Relaxed structures from a DFT study of CH3CHC adsorbed on Al/Co-terminated CoAl(110)

They can include metastable forms and reference structures, such as a clean host or a free molecule. Learned potentials proposed many of the starting structures, and made any amorphous part.

A slab (Al32C3Co32H4), relaxed in rev-vdW-DF2 with the first 32 atoms held:
71
Lattice="9.8332 0 0 -3.2777 9.2708 0 0 0 22.5" pbc="T T F"
Al 0 0 6
Co 2.458 0 6
Al 4.917 0 6
Co 7.375 0 6
Co -0.819 2.318 6
Al 1.639 2.318 6
Co 4.097 2.318 6
Al 6.555 2.318 6
Al -1.639 4.635 6
Co 0.819 4.635 6
Al 3.278 4.635 6
Co 5.736 4.635 6
Co -2.458 6.953 6
Al 0 6.953 6
Co 2.458 6.953 6
Al 4.917 6.953 6
Co 0.819 1.159 8.007
Al 3.278 1.159 8.007
Co 5.736 1.159 8.007
Al 8.194 1.159 8.007
Al 0 3.477 8.007
Co 2.458 3.477 8.007
Al 4.917 3.477 8.007
Co 7.375 3.477 8.007
Co -0.819 5.794 8.007
Al 1.639 5.794 8.007
Co 4.097 5.794 8.007
Al 6.555 5.794 8.007
Al -1.639 8.112 8.007
Co 0.819 8.112 8.007
Al 3.278 8.112 8.007
Co 5.736 8.112 8.007
Co 2.445 0.012 10.009
Al 4.916 0 10.005
Co -0.802 2.309 10.008
Al 1.644 2.324 10.026
Co 4.091 2.318 9.999
Al 6.547 2.324 10.016
Al -1.638 4.635 10.004
Co 0.821 4.629 9.999
Al 3.275 4.633 10.018
Co 5.73 4.641 9.993
Al 0.009 6.948 10.017
Al 4.913 6.949 10.034
Co 2.466 6.95 9.996
Co 7.361 6.967 10.015
Co 4.113 9.261 10.014
Al 6.552 9.265 10.002
Co 5.715 1.139 11.934
Co 7.379 3.509 11.93
Co -0.83 5.77 11.933
Co 4.084 5.776 11.95
Co 0.846 8.128 11.932
Co 0.756 1.075 12.03
Co 2.46 3.479 11.953
Al 3.268 1.154 12.142
Al 8.116 1.234 12.087
Al -0.002 3.467 12.145
Al 4.928 3.461 12.136
Al 1.621 5.8 12.135
Al 6.554 5.789 12.11
Al -1.549 8.07 12.099
Al 3.278 8.112 12.127
Co 5.761 8.137 12.081
C 0.02 0.083 13.303
C 5.938 8.558 14.244
H 4.973 8.92 14.63
H -2.218 7.278 14.789
C 6.644 7.61 15.185
H 6.029 6.719 15.38
H 6.821 8.113 16.151

A slab (Al32C3Co32H4), relaxed in rev-vdW-DF2 with the first 32 atoms held:
71
Lattice="9.8332 0 0 -3.2777 9.2708 0 0 0 22.5" pbc="T T F"
Al 0 0 6
Co 2.458 0 6
Al 4.917 0 6
Co 7.375 0 6
Co -0.819 2.318 6
Al 1.639 2.318 6
Co 4.097 2.318 6
Al 6.555 2.318 6
Al -1.639 4.635 6
Co 0.819 4.635 6
Al 3.278 4.635 6
Co 5.736 4.635 6
Co -2.458 6.953 6
Al 0 6.953 6
Co 2.458 6.953 6
Al 4.917 6.953 6
Co 0.819 1.159 8.007
Al 3.278 1.159 8.007
Co 5.736 1.159 8.007
Al 8.194 1.159 8.007
Al 0 3.477 8.007
Co 2.458 3.477 8.007
Al 4.917 3.477 8.007
Co 7.375 3.477 8.007
Co -0.819 5.794 8.007
Al 1.639 5.794 8.007
Co 4.097 5.794 8.007
Al 6.555 5.794 8.007
Al -1.639 8.112 8.007
Co 0.819 8.112 8.007
Al 3.278 8.112 8.007
Co 5.736 8.112 8.007
Co 2.457 0.003 10.003
Al 4.918 0 10.004
Co 7.386 0.011 10.013
Al 1.635 2.316 10.021
Co 4.088 2.32 10
Al 6.545 2.326 10.02
Co 9.007 2.305 10.013
Al -1.638 4.634 10.004
Co 0.822 4.628 10.002
Al 3.277 4.636 10.022
Co 5.731 4.644 10
Al 0.007 6.947 10.021
Co 2.465 6.953 10.001
Al 4.916 6.956 10.019
Co 7.372 6.953 10.002
Al -3.272 9.268 9.999
Co 5.708 1.141 11.93
Co 2.455 3.463 11.947
Co 7.382 3.511 11.931
Co -0.815 5.755 11.936
Co 4.109 5.803 11.947
Co 0.856 8.12 11.937
Co 0.791 1.054 11.996
Co 5.826 8.171 11.992
Al 0.004 3.435 12.142
Al 4.925 3.471 12.13
Al 1.64 5.793 12.133
Al -1.559 8.052 12.134
Al 3.317 8.123 12.136
Al 3.26 1.147 12.157
Al 8.104 1.226 12.207
Al 6.561 5.817 12.158
C 9.547 0.194 13.328
C 9.202 0.447 14.62
H 4.727 7.955 14.94
H -0.239 1.358 15.095
C 5.112 8.818 15.5
H 7.548 0.094 15.955
H 5.731 8.44 16.333

A slab (Al32C3Co32H4), relaxed in rev-vdW-DF2 with the first 32 atoms held:
71
Lattice="9.8332 0 0 -3.2777 9.2708 0 0 0 22.5" pbc="T T F"
Al 0 0 6
Co 2.458 0 6
Al 4.917 0 6
Co 7.375 0 6
Co -0.819 2.318 6
Al 1.639 2.318 6
Co 4.097 2.318 6
Al 6.555 2.318 6
Al -1.639 4.635 6
Co 0.819 4.635 6
Al 3.278 4.635 6
Co 5.736 4.635 6
Co -2.458 6.953 6
Al 0 6.953 6
Co 2.458 6.953 6
Al 4.917 6.953 6
Co 0.819 1.159 8.007
Al 3.278 1.159 8.007
Co 5.736 1.159 8.007
Al 8.194 1.159 8.007
Al 0 3.477 8.007
Co 2.458 3.477 8.007
Al 4.917 3.477 8.007
Co 7.375 3.477 8.007
Co -0.819 5.794 8.007
Al 1.639 5.794 8.007
Co 4.097 5.794 8.007
Al 6.555 5.794 8.007
Al -1.639 8.112 8.007
Co 0.819 8.112 8.007
Al 3.278 8.112 8.007
Co 5.736 8.112 8.007
Al 0.002 0.001 10.019
Co 2.464 0.014 10.013
Co -0.819 2.315 10.002
Al 1.634 2.322 9.999
Co 4.087 2.307 10.013
Al 6.553 2.318 10.004
Co 0.822 4.635 10.003
Al 3.277 4.631 10.021
Co 5.728 4.636 10.002
Al 8.186 4.641 10.021
Co 2.463 6.946 10
Co -2.461 6.96 10.002
Al -0.001 6.955 10.005
Al 4.917 6.953 10.022
Al 1.65 9.264 10.02
Co 4.106 9.269 10
Co 5.764 1.177 11.931
Co 7.336 3.469 11.936
Co -0.824 5.831 11.937
Co 4.085 5.786 11.947
Co 0.812 8.082 11.93
Co 5.74 8.126 11.947
Co 0.844 1.263 11.992
Co 2.37 3.416 11.995
Al -0.082 3.531 12.133
Al 4.876 3.467 12.143
Al 6.554 5.796 12.133
Al 3.27 8.118 12.13
Al -1.642 8.152 12.137
Al 3.368 1.098 12.207
Al 8.213 1.172 12.158
Al 1.633 5.775 12.156
C 1.912 2.116 13.328
C 2.248 1.888 14.627
H 0.998 0.161 14.942
H 2.973 2.564 15.103
C 1.654 0.835 15.511
H 2.443 0.246 16.008
H 1.054 1.302 16.312

A slab (Al32C3Co32H4), relaxed in rev-vdW-DF2 with the first 32 atoms held:
71
Lattice="9.8332 0 0 -3.2777 9.2708 0 0 0 22.5" pbc="T T F"
Al 0 0 6
Co 2.458 0 6
Al 4.917 0 6
Co 7.375 0 6
Co -0.819 2.318 6
Al 1.639 2.318 6
Co 4.097 2.318 6
Al 6.555 2.318 6
Al -1.639 4.635 6
Co 0.819 4.635 6
Al 3.278 4.635 6
Co 5.736 4.635 6
Co -2.458 6.953 6
Al 0 6.953 6
Co 2.458 6.953 6
Al 4.917 6.953 6
Co 0.819 1.159 8.007
Al 3.278 1.159 8.007
Co 5.736 1.159 8.007
Al 8.194 1.159 8.007
Al 0 3.477 8.007
Co 2.458 3.477 8.007
Al 4.917 3.477 8.007
Co 7.375 3.477 8.007
Co -0.819 5.794 8.007
Al 1.639 5.794 8.007
Co 4.097 5.794 8.007
Al 6.555 5.794 8.007
Al -1.639 8.112 8.007
Co 0.819 8.112 8.007
Al 3.278 8.112 8.007
Co 5.736 8.112 8.007
Co 2.451 0 10.001
Al 4.909 0.006 10.021
Co 7.378 0 10.002
Co -0.815 2.31 10
Al 1.639 2.318 10.022
Co 4.094 2.325 10.002
Al 6.555 2.319 10.004
Al -1.628 4.627 10.02
Co 0.828 4.633 10
Al 3.282 4.637 10.021
Co 5.743 4.648 10.013
Co 7.363 6.943 10.013
Al -0.002 6.953 10.004
Co 2.459 6.95 10.003
Al 4.911 6.956 9.999
Al -3.278 9.268 10.019
Co 0.808 1.151 11.947
Co 5.731 1.198 11.936
Co 7.367 3.443 11.931
Co 2.462 3.491 11.947
Co -0.792 5.812 11.93
Co 0.783 8.104 11.937
Co 4.126 5.899 11.995
Co 5.646 8.053 11.992
Al 3.276 1.16 12.133
Al -0.009 3.482 12.13
Al 4.912 3.518 12.142
Al -1.678 8.102 12.136
Al 3.198 8.172 12.134
Al 8.189 1.136 12.158
Al 6.645 5.728 12.207
Al 1.656 5.806 12.156
C 5.201 6.76 13.328
C 5.541 6.51 14.622
H 6.73 8.278 14.943
H 5.149 5.599 15.097
C 6.348 7.413 15.504
H 7.192 6.87 15.959
H 5.726 7.788 16.336
